Relaxed structures: Fm-3m CaF2(110) on Fm-3m KF(100)

2 cells of CaF2(110) on 3 of KF(100), with [1-10] along [011]; the film is strained by +3.1% and −2.8% in the plane and +0.5% along its normal. The learned potential PET-MAD placed the film on the substrate, for up to three pairs of terminations. DFT then relaxed up to 6 Å on each side of the interface, with the rest of the substrate held and the rest of the film rigid, and the same atoms of each slab alone.

The interface (20 Ca, 61 F and 21 K atoms), relaxed in r2SCAN+rVV10:
102
Lattice="3.7311 0 0 0 11.1933 0 0 0 50.4" pbc="T T F"
K 0 0 7.309
F 1.865 1.864 7.331
K 0 3.731 7.309
F 1.865 5.595 7.331
K 0 7.462 7.309
F 1.865 9.326 7.331
F 0.004 0.005 9.942
F 0.004 3.737 9.942
F 0.004 7.468 9.942
K 1.875 1.873 9.955
K 1.875 5.604 9.955
K 1.875 9.335 9.955
K 0 0 12.599
F 1.866 1.866 12.599
K 0 3.731 12.599
F 1.866 5.597 12.599
K 0 7.462 12.599
F 1.866 9.328 12.599
F 0 0 15.237
K 1.866 1.866 15.237
F 0 3.731 15.237
K 1.866 5.597 15.237
F 0 7.462 15.237
K 1.866 9.328 15.237
K 0 0 17.875
F 1.866 1.866 17.875
K 0 3.731 17.875
F 1.866 5.597 17.875
K 0 7.462 17.875
F 1.866 9.328 17.875
K 1.867 9.346 20.398
F 3.73 0.061 20.472
F 3.729 7.432 20.469
K 1.865 1.891 20.633
K 1.862 5.6 20.626
F 3.728 3.748 20.725
F 1.853 9.356 22.878
K 3.719 7.651 23.067
K 3.72 11.061 23.077
F 1.852 1.698 23.534
F 1.851 5.837 23.532
K 3.716 3.774 23.574
F 3.713 7.864 25.628
F 3.714 10.902 25.635
Ca 1.849 1.091 25.811
F 3.714 2.416 25.768
F 3.713 5.158 25.765
Ca 1.848 6.483 25.807
Ca 3.712 9.385 27.494
F 1.846 7.974 27.596
F 1.847 10.795 27.6
F 1.847 2.393 27.69
Ca 3.712 3.79 27.662
F 1.846 5.186 27.689
F 3.712 8.018 29.523
F 3.712 10.762 29.525
Ca 1.847 0.97 29.566
F 3.712 2.392 29.574
F 3.713 5.195 29.573
Ca 1.847 6.614 29.565
F 1.847 2.38 31.472
Ca 3.712 3.793 31.472
F 1.846 5.206 31.472
F 1.847 7.977 31.472
Ca 3.712 9.39 31.472
F 1.846 10.803 31.472
Ca 1.846 0.995 33.4
F 3.712 2.408 33.4
F 3.712 5.178 33.4
Ca 1.846 6.591 33.4
F 3.712 8.004 33.4
F 3.712 10.775 33.4
F 1.847 2.38 35.328
Ca 3.712 3.793 35.328
F 1.846 5.206 35.328
F 1.847 7.977 35.328
Ca 3.712 9.39 35.328
F 1.846 10.803 35.328
Ca 1.846 0.995 37.256
F 3.712 2.408 37.256
F 3.712 5.178 37.256
Ca 1.846 6.591 37.256
F 3.712 8.004 37.256
F 3.712 10.775 37.256
F 1.847 2.379 39.193
Ca 3.712 3.793 39.158
F 1.847 5.206 39.193
F 1.847 7.975 39.193
Ca 3.712 9.389 39.158
F 1.847 10.803 39.193
F 3.714 2.398 41.086
F 3.714 5.188 41.085
F 3.714 7.995 41.086
F 3.714 10.785 41.085
Ca 1.848 0.994 41.203
Ca 1.848 6.591 41.203
Ca 3.714 3.793 42.858
Ca 3.714 9.389 42.858
F 1.849 2.471 43.065
F 1.849 5.115 43.058
F 1.849 8.068 43.065
F 1.849 10.712 43.058

The strained slab of Fm-3m CaF2(110) alone (20 Ca and 40 F atoms), relaxed in r2SCAN+rVV10:
60
Lattice="3.7311 0 0 0 11.1933 0 0 0 30.72" pbc="T T F"
F 3.711 2.328 6.683
F 3.711 5.271 6.682
F 3.711 7.925 6.683
F 3.711 10.867 6.682
Ca 1.845 1.001 6.869
Ca 1.845 6.598 6.869
Ca 3.71 3.799 8.532
Ca 3.71 9.396 8.532
F 1.845 2.396 8.645
F 1.845 5.202 8.644
F 1.845 7.993 8.645
F 1.845 10.799 8.644
F 3.709 2.413 10.537
F 3.709 5.184 10.537
F 3.709 8.01 10.537
F 3.709 10.781 10.537
Ca 1.844 1 10.574
Ca 1.844 6.597 10.574
F 1.843 2.386 12.468
Ca 3.708 3.798 12.468
F 1.843 5.211 12.468
F 1.843 7.982 12.468
Ca 3.708 9.395 12.468
F 1.843 10.808 12.468
Ca 1.843 1 14.396
F 3.708 2.413 14.396
F 3.709 5.184 14.396
Ca 1.843 6.597 14.396
F 3.708 8.01 14.396
F 3.709 10.781 14.396
F 1.843 2.386 16.324
Ca 3.708 3.798 16.324
F 1.843 5.211 16.324
F 1.843 7.982 16.324
Ca 3.708 9.395 16.324
F 1.843 10.808 16.324
Ca 1.843 1 18.252
F 3.708 2.413 18.252
F 3.709 5.184 18.252
Ca 1.843 6.597 18.252
F 3.708 8.01 18.252
F 3.709 10.781 18.252
F 1.843 2.384 20.189
Ca 3.708 3.798 20.154
F 1.843 5.212 20.189
F 1.843 7.981 20.189
Ca 3.708 9.395 20.154
F 1.843 10.808 20.189
F 3.711 2.404 22.082
F 3.711 5.194 22.081
F 3.711 8 22.082
F 3.711 10.79 22.081
Ca 1.844 1 22.199
Ca 1.844 6.596 22.199
Ca 3.711 3.798 23.854
Ca 3.711 9.395 23.854
F 1.845 2.477 24.061
F 1.846 5.121 24.054
F 1.845 8.073 24.061
F 1.846 10.718 24.054
